Relaxed surfaces of TiHf2N3 (P63/mmc)

Miller indices refer to the conventional cell with roughly a = 3.1 Å, c = 15.7 Å. A slab's termination, or an adsorbate's site, needn't be the most stable one. Unless it was free, the lattice is the bulk crystal's, which may come from another functional.

A (10-10) slab (16 Hf, 24 N and 8 Ti atoms), relaxed in r2SCAN:
48
Lattice="3.1349 0 0 0 15.6091 0 0 0 28.5745" pbc="T T F"
N 0 3.902 7.875
Hf 1.567 2.51 8.57
Hf 1.567 5.295 8.57
N 0 1.188 9.342
N 0 6.617 9.342
N 1.567 3.902 10.291
Ti 1.567 0.139 10.388
Ti 1.567 7.665 10.388
N 0 9.011 11.08
N 0 14.402 11.08
Hf 0 2.464 11.237
Hf 0 5.34 11.237
Hf 1.567 10.205 11.893
Hf 1.567 13.208 11.893
N 1.567 1.228 12.113
N 1.567 6.577 12.113
Ti 0 0.058 12.94
Ti 0 7.747 12.94
N 0 11.707 12.859
N 0 3.902 13.007
N 1.567 9.064 13.727
N 1.567 14.35 13.727
Hf 1.567 2.476 13.915
Hf 1.567 5.328 13.915
Hf 0 10.281 14.659
Hf 0 13.133 14.659
N 0 1.259 14.847
N 0 6.546 14.847
Ti 1.567 7.862 15.634
N 1.567 11.707 15.567
Ti 1.567 15.552 15.634
N 1.567 3.902 15.716
N 0 9.032 16.461
N 0 14.382 16.461
Hf 0 2.401 16.681
Hf 0 5.404 16.681
Hf 1.567 10.269 17.337
Hf 1.567 13.145 17.337
N 1.567 1.207 17.494
N 1.567 6.598 17.494
Ti 0 7.944 18.186
Ti 0 15.47 18.186
N 0 11.707 18.283
N 1.567 8.992 19.232
N 1.567 14.421 19.232
Hf 0 10.314 20.005
Hf 0 13.099 20.005
N 1.567 11.707 20.699

A (10-10) slab with F added as an adsorbate (1 F, 32 Hf, 48 N and 16 Ti atoms), relaxed in r2SCAN with the first 48 atoms held:
97
Lattice="6.2698 0 0 0 15.6091 0 0 0 28.5745" pbc="T T F"
N 0 3.902 6.625
N 3.135 3.902 6.625
Hf 1.567 2.51 7.32
Hf 4.702 2.51 7.32
Hf 1.567 5.295 7.32
Hf 4.702 5.295 7.32
N 0 1.188 8.092
N 3.135 1.188 8.092
N 0 6.617 8.092
N 3.135 6.617 8.092
N 1.567 3.902 9.041
N 4.702 3.902 9.041
Ti 1.567 0.139 9.138
Ti 4.702 0.139 9.138
Ti 1.567 7.665 9.138
Ti 4.702 7.665 9.138
N 0 9.011 9.83
N 3.135 9.011 9.83
N 0 14.402 9.83
N 3.135 14.402 9.83
Hf 0 2.464 9.987
Hf 3.135 2.464 9.987
Hf 0 5.34 9.987
Hf 3.135 5.34 9.987
Hf 1.567 10.205 10.643
Hf 4.702 10.205 10.643
Hf 1.567 13.208 10.643
Hf 4.702 13.208 10.643
N 1.567 1.228 10.863
N 4.702 1.228 10.863
N 1.567 6.577 10.863
N 4.702 6.577 10.863
N 0 11.707 11.609
N 3.135 11.707 11.609
Ti 0 0.058 11.69
Ti 3.135 0.058 11.69
Ti 0 7.747 11.69
Ti 3.135 7.747 11.69
N 0 3.902 11.757
N 3.135 3.902 11.757
N 1.567 9.064 12.477
N 4.702 9.064 12.477
N 1.567 14.35 12.477
N 4.702 14.35 12.477
Hf 1.567 2.476 12.665
Hf 4.702 2.476 12.665
Hf 1.567 5.328 12.665
Hf 4.702 5.328 12.665
Hf 0 10.282 13.41
Hf 3.135 10.279 13.414
Hf 0 13.132 13.41
Hf 3.135 13.135 13.413
N 0 1.246 13.588
N 3.135 1.253 13.589
N 0 6.559 13.588
N 3.135 6.551 13.589
N 1.569 11.707 14.317
N 4.701 11.707 14.317
Ti 1.562 7.869 14.38
Ti 4.708 7.87 14.38
Ti 1.562 15.544 14.38
Ti 4.708 15.544 14.38
N 1.561 3.902 14.51
N 4.71 3.902 14.51
N 0 9.038 15.213
N 3.135 9.032 15.21
N 0 14.375 15.213
N 3.135 14.381 15.21
Hf 3.135 2.384 15.398
Hf 3.135 5.421 15.398
Hf 0 2.39 15.453
Hf 0 5.415 15.453
Hf 1.568 10.271 16.092
Hf 4.701 10.271 16.092
Hf 1.568 13.142 16.091
Hf 4.701 13.142 16.091
N 1.571 1.193 16.235
N 4.698 1.193 16.235
N 1.572 6.612 16.235
N 4.698 6.612 16.235
Ti 3.135 7.947 16.935
Ti 0 7.952 16.937
Ti 0 15.461 16.937
Ti 3.134 15.467 16.935
F 0 3.903 16.95
N 0 11.707 17.038
N 3.135 11.707 17.037
N 1.567 8.993 17.986
N 4.702 8.993 17.986
N 1.567 14.421 17.986
N 4.702 14.421 17.986
Hf 0 10.315 18.758
Hf 3.135 10.314 18.758
Hf 0 13.098 18.757
Hf 3.135 13.1 18.758
N 1.568 11.707 19.453
N 4.702 11.707 19.453

A (10-10) slab with F added as an adsorbate (1 F, 32 Hf, 48 N and 16 Ti atoms), relaxed in r2SCAN with the first 48 atoms held:
97
Lattice="6.2698 0 0 0 15.6091 0 0 0 28.5745" pbc="T T F"
N 0 3.902 6.625
N 3.135 3.902 6.625
Hf 1.567 2.51 7.32
Hf 4.702 2.51 7.32
Hf 1.567 5.295 7.32
Hf 4.702 5.295 7.32
N 0 1.188 8.092
N 3.135 1.188 8.092
N 0 6.617 8.092
N 3.135 6.617 8.092
N 1.567 3.902 9.041
N 4.702 3.902 9.041
Ti 1.567 0.139 9.138
Ti 4.702 0.139 9.138
Ti 1.567 7.665 9.138
Ti 4.702 7.665 9.138
N 0 9.011 9.83
N 3.135 9.011 9.83
N 0 14.402 9.83
N 3.135 14.402 9.83
Hf 0 2.464 9.987
Hf 3.135 2.464 9.987
Hf 0 5.34 9.987
Hf 3.135 5.34 9.987
Hf 1.567 10.205 10.643
Hf 4.702 10.205 10.643
Hf 1.567 13.208 10.643
Hf 4.702 13.208 10.643
N 1.567 1.228 10.863
N 4.702 1.228 10.863
N 1.567 6.577 10.863
N 4.702 6.577 10.863
N 0 11.707 11.609
N 3.135 11.707 11.609
Ti 0 0.058 11.69
Ti 3.135 0.058 11.69
Ti 0 7.747 11.69
Ti 3.135 7.747 11.69
N 0 3.902 11.757
N 3.135 3.902 11.757
N 1.567 9.064 12.477
N 4.702 9.064 12.477
N 1.567 14.35 12.477
N 4.702 14.35 12.477
Hf 1.567 2.476 12.665
Hf 4.702 2.476 12.665
Hf 1.567 5.328 12.665
Hf 4.702 5.328 12.665
Hf 0 10.282 13.402
Hf 3.135 10.286 13.4
Hf 0 13.142 13.423
Hf 3.135 13.139 13.414
N 0 1.258 13.601
N 3.135 1.264 13.601
N 0 6.547 13.597
N 3.135 6.544 13.595
N 1.569 11.713 14.305
N 4.7 11.713 14.305
Ti 1.578 7.863 14.377
Ti 4.691 7.863 14.377
Ti 1.586 15.546 14.4
Ti 4.684 15.546 14.4
N 1.567 3.906 14.468
N 4.703 3.906 14.468
N 0 9.032 15.205
N 3.135 9.029 15.184
N 0 14.387 15.233
N 3.135 14.355 15.231
Hf 0 2.406 15.427
Hf 3.135 2.41 15.43
Hf 0 5.417 15.434
Hf 3.135 5.409 15.434
Hf 1.574 10.274 16.064
Hf 4.696 10.274 16.064
Hf 1.553 13.134 16.12
Hf 4.717 13.134 16.12
N 1.567 6.615 16.248
N 4.703 6.615 16.248
N 1.564 1.206 16.251
N 4.706 1.206 16.251
Ti 0 7.977 16.948
Ti 3.135 7.956 16.924
N 0 11.661 16.93
Ti 0 15.484 16.944
Ti 3.135 15.502 16.918
N 3.135 11.723 17.029
N 1.555 9.051 17.968
N 4.715 9.051 17.968
N 1.533 14.4 17.977
N 4.737 14.4 17.977
Hf 3.135 10.346 18.727
Hf 0 10.46 18.719
Hf 3.135 13.132 18.753
Hf 0 13.345 19.172
N 1.547 11.768 19.438
N 4.723 11.768 19.438
F 0 14.336 20.81
